Relaxed structures: I41/a SrMoO4(001) on P4/nmm LaCuOS(102)

3 cells of SrMoO4(001) on 2 of LaCuOS(102), with [110] along [010]; the film is strained by +4.0% and +1.4% in the plane and −2.0% along its normal. The learned potential PET-MAD placed the film on the substrate, for up to three pairs of terminations. DFT then relaxed up to 6 Å on each side of the interface, with the rest of the substrate held and the rest of the film rigid, and the same atoms of each slab alone.

The interface (28 Cu, 28 La, 21 Mo, 112 O, 28 S and 21 Sr atoms), relaxed in r2SCAN+rVV10:
238
Lattice="-7.929 0 0 -3.9645 -11.5979 0 0 0 53.76" pbc="T T F"
O -7.929 -10.433 6.944
O -3.965 -10.433 6.944
Cu -7.925 -4.473 7.524
Cu -3.96 -4.473 7.524
S -7.927 -2.178 7.543
S -3.963 -2.178 7.543
La -7.93 -8.196 7.627
La -3.966 -8.196 7.627
La -9.915 -11.361 7.729
La -5.95 -11.361 7.729
S -5.943 -5.617 7.802
S -1.979 -5.617 7.802
O -9.912 -9.106 8.41
O -5.947 -9.106 8.41
Cu -5.946 -3.096 8.527
Cu -1.981 -3.096 8.527
O -7.929 -7.769 9.872
O -3.965 -7.769 9.872
Cu -7.928 -1.899 9.89
Cu -3.963 -1.899 9.89
S -7.923 -11.169 10.391
S -3.959 -11.169 10.391
La -7.932 -5.462 10.468
La -3.967 -5.462 10.468
La -9.913 -8.688 10.769
La -5.949 -8.688 10.769
S -5.943 -2.931 10.864
S -1.979 -2.931 10.864
O -9.911 -6.41 11.317
O -5.947 -6.41 11.317
Cu -5.945 -0.592 11.292
Cu -1.981 -0.592 11.292
Cu -7.929 -10.841 12.76
Cu -3.965 -10.841 12.76
O -7.929 -5.043 12.76
O -3.964 -5.043 12.76
S -7.929 -8.503 13.286
S -3.965 -8.503 13.286
La -7.929 -2.763 13.341
La -3.965 -2.763 13.341
La -9.911 -5.966 13.626
La -5.947 -5.966 13.626
S -5.947 -0.227 13.682
S -1.982 -0.227 13.682
Cu -9.911 -9.486 14.207
Cu -5.947 -9.486 14.207
O -5.947 -3.687 14.207
O -1.982 -3.687 14.207
Cu -7.929 -8.131 15.654
Cu -3.965 -8.131 15.654
O -7.929 -2.332 15.654
O -3.965 -2.332 15.654
S -7.929 -5.792 16.179
S -3.964 -5.792 16.179
La -7.929 -0.053 16.235
La -3.965 -0.053 16.235
La -5.947 -3.256 16.519
La -1.982 -3.256 16.519
S -9.911 -9.115 16.575
S -5.947 -9.115 16.575
Cu -9.911 -6.776 17.1
Cu -5.947 -6.776 17.1
O -5.947 -0.977 17.1
O -1.982 -0.977 17.1
O -7.929 -11.22 18.547
O -3.965 -11.22 18.547
Cu -7.929 -5.421 18.547
Cu -3.965 -5.421 18.547
La -7.929 -8.941 19.128
La -3.965 -8.941 19.128
S -7.929 -3.082 19.072
S -3.965 -3.082 19.072
La -5.947 -0.546 19.412
La -1.982 -0.546 19.412
S -9.911 -6.404 19.468
S -5.947 -6.404 19.468
O -9.911 -9.864 19.993
O -5.947 -9.864 19.993
Cu -5.947 -4.066 19.993
Cu -1.982 -4.066 19.993
O -7.917 -8.474 21.441
O -3.969 -8.466 21.422
Cu -7.927 -2.732 21.477
Cu -3.978 -2.72 21.485
S -7.933 -0.387 21.897
S -3.979 -0.377 21.95
La -7.942 -6.19 22.019
La -3.956 -6.185 22.003
La -5.936 -9.452 22.297
La -9.912 -9.411 22.27
S -5.957 -3.697 22.423
S -1.99 -3.749 22.369
O -9.909 -7.108 22.893
O -5.946 -7.119 22.901
Cu -5.948 -1.351 22.932
Cu -1.977 -1.436 22.856
Cu -7.919 -0.167 24.256
Cu -3.897 -0.106 24.323
O -7.918 -5.764 24.418
O -4.012 -5.739 24.378
S -3.869 -9.311 24.781
S -7.8 -9.308 24.993
La -5.933 -6.74 25.103
La -8.002 -3.516 25.113
La -4.002 -3.475 25.104
Cu -9.81 -10.346 25.203
La -9.945 -6.708 25.194
S -1.979 -1.152 25.179
S -5.99 -1.052 25.316
Cu -5.782 -10.378 25.437
O -2.08 -4.421 25.986
O -5.954 -4.54 26.167
O -3.574 -7.359 27.424
O -5.018 -10.699 27.492
O -8.72 -7.024 27.528
O -7.754 -3.333 27.463
O -4.398 -3.023 27.503
O -7.772 -11.429 27.679
Mo -6.029 -3.573 28.078
Sr -10.189 -11.419 28.344
Sr -2.112 -3.512 28.397
Mo -6.304 -11.205 28.583
Sr -6.229 -7.49 28.633
Mo -10.138 -7.339 28.556
O -5.814 -5.051 29.07
O -6.301 -2.206 29.23
O -9.869 -8.931 29.317
O -1.82 -1.142 29.367
O -6.559 -9.732 29.609
O -2.481 -5.906 29.571
O -3.843 -10.803 30.342
O -4.506 -7.871 30.325
O -4.554 -0.2 30.341
O -7.862 -6.949 30.363
O -8.514 -4.042 30.393
O -3.738 -3.095 30.401
Sr -8.264 -9.382 31.347
Mo -4.214 -9.354 31.304
Mo -8.209 -5.488 31.35
Sr -4.25 -5.428 31.306
Sr -8.105 -1.658 31.262
Mo -4.184 -1.65 31.315
O -5.624 -9.696 32.31
O -10.701 -8.993 32.272
O -9.634 -5.837 32.345
O -6.728 -5.135 32.267
O -5.651 -2.033 32.256
O -2.761 -1.238 32.298
O -8.725 -10.925 33.257
O -7.635 -7.791 33.253
O -4.761 -7.059 33.257
O -3.671 -3.925 33.253
O -8.725 -3.193 33.257
O -7.635 -0.059 33.253
Mo -10.164 -11.293 34.233
Sr -6.2 -11.293 34.234
Sr -10.164 -7.427 34.234
Mo -6.199 -7.427 34.233
Sr -6.199 -3.562 34.234
Mo -2.235 -3.561 34.233
O -10.544 -9.853 35.212
O -5.824 -8.868 35.211
O -6.579 -5.987 35.212
O -1.86 -5.002 35.211
O -2.615 -2.122 35.212
O -5.824 -1.137 35.211
O -7.805 -10.802 36.163
O -8.563 -7.921 36.164
O -3.841 -6.936 36.163
O -4.598 -4.055 36.164
O -7.805 -3.07 36.163
O -0.634 -0.189 36.164
Mo -8.181 -9.361 37.142
Sr -4.216 -9.361 37.141
Sr -8.18 -5.495 37.141
Mo -4.217 -5.495 37.142
Mo -8.181 -1.629 37.142
Sr -4.216 -1.629 37.141
O -9.617 -9.726 38.124
O -6.743 -8.993 38.117
O -5.652 -5.86 38.124
O -2.778 -5.127 38.117
O -1.688 -1.994 38.124
O -6.743 -1.261 38.117
O -4.761 -10.925 39.086
O -3.671 -7.791 39.081
O -8.725 -7.059 39.086
O -7.635 -3.925 39.081
O -4.761 -3.193 39.086
O -3.671 -0.059 39.081
Sr -10.164 -11.293 40.063
Mo -6.199 -11.293 40.062
Mo -10.164 -7.427 40.062
Sr -6.199 -7.427 40.063
Mo -6.199 -3.561 40.062
Sr -2.235 -3.562 40.063
O -6.579 -9.853 41.041
O -9.789 -8.868 41.04
O -2.615 -5.987 41.041
O -5.824 -5.002 41.04
O -6.579 -2.122 41.041
O -1.86 -1.137 41.04
O -3.868 -10.788 41.996
O -4.571 -7.935 41.998
O -7.832 -6.922 41.996
O -8.536 -4.069 41.998
O -3.868 -3.056 41.996
O -4.571 -0.203 41.998
Sr -8.184 -9.362 42.98
Mo -4.219 -9.362 42.991
Mo -8.183 -5.496 42.991
Sr -4.219 -5.496 42.98
Sr -8.184 -1.63 42.98
Mo -4.219 -1.63 42.991
O -5.702 -9.695 43.926
O -10.664 -9.025 43.924
O -9.667 -5.83 43.926
O -6.699 -5.159 43.924
O -5.703 -1.964 43.926
O -2.735 -1.293 43.924
O -11.712 -11.587 44.913
O -8.618 -10.998 44.918
O -7.747 -7.721 44.913
O -4.653 -7.132 44.918
O -3.783 -3.855 44.913
O -8.618 -3.266 44.918
Mo -10.166 -11.294 45.808
Sr -6.202 -11.293 45.812
Sr -10.167 -7.427 45.812
Mo -6.201 -7.428 45.808
Sr -6.202 -3.561 45.812
Mo -2.237 -3.562 45.808
O -10.383 -9.863 46.793
O -5.983 -8.86 46.792
O -6.419 -5.997 46.793
O -2.018 -4.994 46.792
O -2.454 -2.131 46.793
O -5.983 -1.128 46.792

The strained slab of I41/a SrMoO4(001) alone (21 Mo, 84 O and 21 Sr atoms), relaxed in r2SCAN+rVV10:
126
Lattice="-7.929 0 0 -3.9645 -11.5979 0 0 0 33.6" pbc="T T F"
O -7.628 -11.503 7.149
O -3.662 -7.637 7.148
O -7.628 -3.771 7.149
O -4.757 -3.299 7.15
O -4.757 -11.029 7.151
O -8.719 -7.164 7.15
Sr -10.16 -11.272 8.126
Mo -6.193 -11.27 8.123
Mo -10.155 -7.404 8.123
Sr -6.195 -7.406 8.127
Mo -6.192 -3.538 8.123
Sr -2.23 -3.54 8.126
O -6.507 -9.744 9.04
O -9.841 -8.933 9.035
O -2.542 -5.878 9.039
O -5.877 -5.067 9.034
O -6.506 -2.012 9.039
O -1.912 -1.201 9.035
O -3.862 -10.798 10.011
O -4.556 -7.877 10.009
O -7.827 -6.932 10.011
O -8.52 -4.011 10.009
O -3.863 -3.066 10.011
O -4.556 -0.145 10.009
Sr -8.174 -9.337 10.958
Mo -4.206 -9.336 10.971
Mo -8.171 -5.47 10.971
Sr -4.208 -5.471 10.958
Sr -8.172 -1.606 10.958
Mo -4.207 -1.605 10.971
O -5.643 -9.702 11.946
O -10.693 -8.972 11.94
O -9.609 -5.836 11.944
O -6.729 -5.107 11.94
O -5.645 -1.97 11.944
O -2.765 -1.241 11.941
O -8.713 -10.906 12.916
O -7.623 -7.772 12.911
O -4.749 -7.04 12.916
O -3.659 -3.906 12.911
O -8.713 -3.174 12.916
O -7.623 -0.04 12.911
Mo -10.152 -11.274 13.892
Sr -6.188 -11.274 13.893
Sr -10.152 -7.408 13.893
Mo -6.187 -7.408 13.892
Sr -6.188 -3.542 13.893
Mo -2.223 -3.542 13.892
O -10.532 -9.834 14.87
O -5.813 -8.849 14.87
O -6.567 -5.968 14.87
O -1.848 -4.983 14.87
O -2.603 -2.102 14.87
O -5.813 -1.117 14.87
O -7.793 -10.782 15.822
O -8.551 -7.902 15.823
O -3.829 -6.916 15.822
O -4.586 -4.036 15.823
O -7.793 -3.05 15.822
O -0.622 -0.17 15.823
Mo -8.17 -9.342 16.801
Sr -4.204 -9.342 16.8
Sr -8.169 -5.476 16.8
Mo -4.205 -5.476 16.801
Mo -8.17 -1.61 16.801
Sr -4.204 -1.61 16.8
O -9.605 -9.706 17.783
O -6.731 -8.974 17.776
O -5.64 -5.84 17.783
O -2.767 -5.108 17.776
O -1.676 -1.974 17.783
O -6.731 -1.242 17.776
O -4.749 -10.906 18.745
O -3.659 -7.772 18.74
O -8.713 -7.04 18.745
O -7.623 -3.906 18.74
O -4.749 -3.174 18.745
O -3.659 -0.04 18.74
Sr -10.152 -11.274 19.722
Mo -6.187 -11.274 19.721
Mo -10.152 -7.408 19.721
Sr -6.188 -7.408 19.722
Mo -6.187 -3.542 19.721
Sr -2.223 -3.542 19.722
O -6.567 -9.834 20.699
O -9.777 -8.849 20.699
O -2.603 -5.968 20.699
O -5.813 -4.983 20.699
O -6.567 -2.102 20.699
O -1.848 -1.117 20.699
O -3.856 -10.768 21.655
O -4.559 -7.916 21.656
O -7.821 -6.902 21.655
O -8.524 -4.05 21.656
O -3.856 -3.036 21.655
O -4.559 -0.184 21.656
Sr -8.172 -9.342 22.639
Mo -4.207 -9.342 22.65
Mo -8.172 -5.476 22.65
Sr -4.207 -5.476 22.639
Sr -8.172 -1.61 22.639
Mo -4.207 -1.61 22.65
O -5.691 -9.676 23.585
O -10.652 -9.006 23.582
O -9.655 -5.81 23.585
O -6.688 -5.14 23.582
O -5.691 -1.944 23.585
O -2.723 -1.274 23.582
O -11.7 -11.567 24.572
O -8.606 -10.978 24.576
O -7.735 -7.702 24.572
O -4.642 -7.112 24.576
O -3.771 -3.835 24.572
O -8.606 -3.246 24.576
Mo -10.154 -11.274 25.466
Sr -6.191 -11.274 25.471
Sr -10.155 -7.407 25.471
Mo -6.19 -7.408 25.466
Sr -6.191 -3.542 25.471
Mo -2.225 -3.543 25.466
O -10.372 -9.844 26.452
O -5.971 -8.84 26.45
O -6.407 -5.978 26.452
O -2.007 -4.974 26.45
O -2.443 -2.112 26.452
O -5.971 -1.108 26.45
